Relaxed surfaces of SiGeCa2N4 (I-4)

Miller indices refer to the conventional cell with roughly a = 5.3 Å, c = 7.0 Å. A slab's termination, or an adsorbate's site, needn't be the most stable one. Unless it was free, the lattice is the bulk crystal's, which may come from another functional.

A (110) slab (6 Ca, 3 Ge, 12 N and 3 Si atoms), relaxed in r2SCAN+rVV10 with the first 8 atoms held:
24
Lattice="5.1419 0 0 -0.381 5.1277 0 0 0 25.1195" pbc="T T F"
N 4.611 1.644 11.278
Si 0 0 11.581
Ca 2.38 2.564 11.581
N 1.297 4.72 11.883
N 3.965 4.716 13.088
Ge 2.571 0 13.465
Ca -0.19 2.564 13.465
N 2.028 1.74 13.841
N 2.213 4.275 7.473
Ca 4.587 4.956 7.559
Si 2.55 2.808 8.127
N 4.057 2.011 8.159
N 1.592 2.21 9.386
Ca 2.583 0.097 9.647
Ge -0.188 2.555 9.708
N 4.42 4.309 10.034
N 1.869 4.208 15.092
Si 2.373 2.549 15.345
Ca 0.066 0.131 15.382
N 4.051 2.184 15.617
N 1.557 1.982 16.791
Ge -0.061 2.805 16.971
Ca 2.097 4.993 17.456
N 4.755 4.401 17.613

A (130) slab (28 Ca, 14 Ge, 56 N and 14 Si atoms), relaxed in r2SCAN+rVV10:
112
Lattice="6.9971 0 0 0 16.8516 0 0 0 26.8161" pbc="T T F"
Ca 0.866 2.752 7.289
Ca 2.894 8.258 7.821
Ge 5.943 0.41 7.993
N 4.273 13.572 7.976
N 0.48 4.828 8.071
N 2.937 3.267 8.224
N 0.763 7.819 8.266
N 6.942 12.22 8.339
Ca 0.144 14.689 8.517
Si 0.149 6.365 8.661
Si 3.777 14.947 8.749
N 5.975 2.071 8.803
Ca 2.195 12.27 8.89
N 4.477 16.455 8.862
N 2.259 10.048 8.957
Ca 5.037 4.207 9.054
Ca 6.891 9.903 9.129
Ge 5.369 12.617 9.156
Ge 1.858 4.228 9.333
N 4.395 8.526 9.61
N 0.531 0.08 9.67
N 2.408 14.696 9.697
Ca 3.461 1.653 9.812
N 6.166 6.178 10.002
Si 3.534 9.96 10.085
Si 6.976 1.694 10.195
N 4.409 11.457 10.194
N 5.844 13.927 10.414
N 1.071 2.976 10.473
N 2.411 5.542 10.457
Ge 5.242 7.505 10.887
Ca 1.676 7.731 10.9
Ge 1.644 15.967 10.854
Ca 5.371 16.089 11.094
N 0.917 12.062 11.231
N 4.265 3.578 11.312
Ca 3.532 13.392 11.631
N 6.229 1.351 11.713
N 2.915 9.722 11.68
Si 6.944 13.455 11.716
Ca 0.132 4.997 11.792
Si 3.465 5.086 11.797
N 2.604 0.336 11.866
N 6.263 8.73 11.851
N 0.784 14.939 12.114
N 4.373 6.511 12.189
Ca 5.395 10.851 12.408
Ge 1.784 10.939 12.482
Ca 1.947 2.505 12.596
Ge 5.196 2.597 12.599
N 4.18 15.311 13.046
N 0.843 6.911 13.086
N 6.083 13.01 13.163
N 2.651 4.633 13.287
Ca 0.257 0 13.408
Si 3.435 0 13.408
Si 0.04 8.426 13.408
Ca 3.678 8.426 13.408
N 2.651 12.219 13.529
N 6.083 3.842 13.653
N 0.843 9.941 13.73
N 4.18 1.541 13.77
Ca 1.947 14.347 14.22
Ge 5.196 14.255 14.217
Ge 1.784 5.912 14.334
Ca 5.395 6.001 14.409
N 4.373 10.341 14.627
N 0.784 1.912 14.702
N 6.263 8.121 14.965
Si 3.465 11.765 15.02
Ca 0.132 11.855 15.024
N 2.604 16.515 14.95
Si 6.944 3.397 15.1
N 2.915 7.129 15.136
N 6.229 15.501 15.103
Ca 3.532 3.459 15.185
N 4.265 13.274 15.504
N 0.917 4.789 15.585
Ca 5.371 0.763 15.722
Ca 1.676 9.121 15.916
Ge 5.242 9.347 15.929
Ge 1.644 0.884 15.962
N 1.071 13.875 16.344
N 5.844 2.925 16.402
N 2.411 11.309 16.359
N 4.409 5.394 16.622
Si 6.976 15.158 16.621
Si 3.534 6.892 16.731
N 6.166 10.674 16.814
Ca 3.461 15.198 17.004
N 2.408 2.155 17.119
N 0.531 16.771 17.146
N 4.395 8.325 17.206
Ge 1.858 12.624 17.483
Ge 5.369 4.234 17.66
Ca 6.891 6.948 17.687
Ca 5.037 12.644 17.763
Ca 2.195 4.582 17.926
N 2.259 6.804 17.859
N 4.477 0.396 17.954
N 5.975 14.781 18.013
Si 3.777 1.904 18.067
Si 0.149 10.487 18.155
Ca 0.144 2.162 18.299
N 6.942 4.632 18.477
N 0.763 9.032 18.55
N 2.937 13.584 18.592
N 0.48 12.024 18.745
N 4.273 3.28 18.841
Ge 5.943 16.441 18.823
Ca 2.894 8.593 18.995
Ca 0.866 14.099 19.527

A (102) slab (16 Ca, 8 Ge, 32 N and 8 Si atoms), relaxed in r2SCAN+rVV10 with the first 30 atoms held:
64
Lattice="5.3289 0 0 0 12.7495 0 0 0 25.7832" pbc="T T F"
Ca 2.664 2.88 10.724
Ca 2.664 6.067 10.724
Ge 2.664 9.255 10.724
N 1.812 10.91 10.722
Si 2.664 12.442 10.724
N 0.852 4.447 10.78
N 1.385 0.868 10.962
N 3.944 12.193 11.897
Ge 0 0.653 12.187
N 4.477 2.308 12.184
Si 0 3.84 12.187
Ca 0 7.027 12.187
N 3.516 8.595 12.242
Ca 0 10.215 12.187
N 4.049 5.015 12.424
N 1.28 3.591 13.359
Ca 2.664 1.613 13.649
Ge 2.664 4.8 13.649
N 1.812 6.455 13.647
Si 2.664 7.988 13.649
Ca 2.664 11.175 13.649
N 0.852 12.742 13.704
N 1.385 9.162 13.886
N 3.944 7.738 14.821
Ca 0 2.573 15.111
Ca 0 5.76 15.111
Ge 0 8.948 15.111
N 4.477 10.602 15.109
Si 0 12.135 15.111
N 3.516 4.14 15.166
N 1.122 12.425 7.551
Ca 2.467 10.533 7.701
Ca 2.651 7.444 7.929
N 0.929 8.968 7.901
Ge 2.322 0.809 8.038
N 1.855 2.543 8.025
Si 2.577 4.026 8.137
N 1.634 5.388 8.213
N 4.087 3.931 8.827
Ca 5.26 1.923 9.188
Ge 0.065 5.191 9.227
Si 0.046 8.319 9.214
Ca 5.303 11.371 9.228
N 3.545 0.289 9.295
N 4.507 6.776 9.325
N 3.98 9.424 9.415
N 1.263 8.055 10.495
N 4.038 0.558 15.286
N 1.198 11.946 16.376
N 1.863 1.984 16.493
Ge 2.711 0.317 16.617
Si 2.743 3.451 16.603
Ca 2.635 10.043 16.61
N 0.869 8.378 16.696
Ca 2.585 6.767 16.757
N 1.542 4.665 16.973
N 4.181 3.167 17.61
N 4.62 6.185 17.75
Si 4.962 7.82 17.716
Ge 5.28 4.55 17.757
Ca 5.311 1.123 17.851
N 3.603 12.307 18.008
Ca 5.145 10.744 18.133
N 3.792 8.847 18.162

A (110) slab (10 Ca, 5 Ge, 20 N and 5 Si atoms), relaxed in r2SCAN+rVV10 with the first 16 atoms held:
40
Lattice="5.1419 0 0 -0.381 5.1277 0 0 0 32.6558" pbc="T T F"
N 3.965 4.716 13.088
Ge 2.571 0 13.465
Ca -0.19 2.564 13.465
N 2.028 1.74 13.841
N 1.849 4.207 15.046
Ca 0 0 15.349
Si 2.38 2.564 15.349
N 4.059 2.156 15.651
N 1.585 2.152 16.856
Ca 2.571 0 17.233
Ge -0.19 2.564 17.233
N 4.409 4.304 17.609
N 4.611 1.644 18.814
Si 0 0 19.117
Ca 2.38 2.564 19.117
N 1.297 4.72 19.419
N 2.218 4.284 7.489
Ca 4.586 4.957 7.566
N 4.062 2.017 8.179
Si 2.558 2.825 8.157
N 1.606 2.24 9.428
Ca 2.591 0.128 9.663
Ge -0.179 2.557 9.729
N 4.41 4.306 10.042
N 4.608 1.64 11.294
Ca 2.416 2.636 11.633
Si -0.379 5.126 11.569
N 1.295 4.729 11.88
N 3.965 4.726 20.627
Ca -0.18 2.619 20.961
Ge 2.196 5.118 21.014
N 2.019 1.733 21.352
N 1.858 4.2 22.621
Ca 0.074 0.155 22.903
Si 2.371 2.542 22.858
N 4.051 2.195 23.12
N 1.552 1.974 24.304
Ge -0.062 2.81 24.478
Ca 2.094 4.985 24.982
N 4.755 4.4 25.133
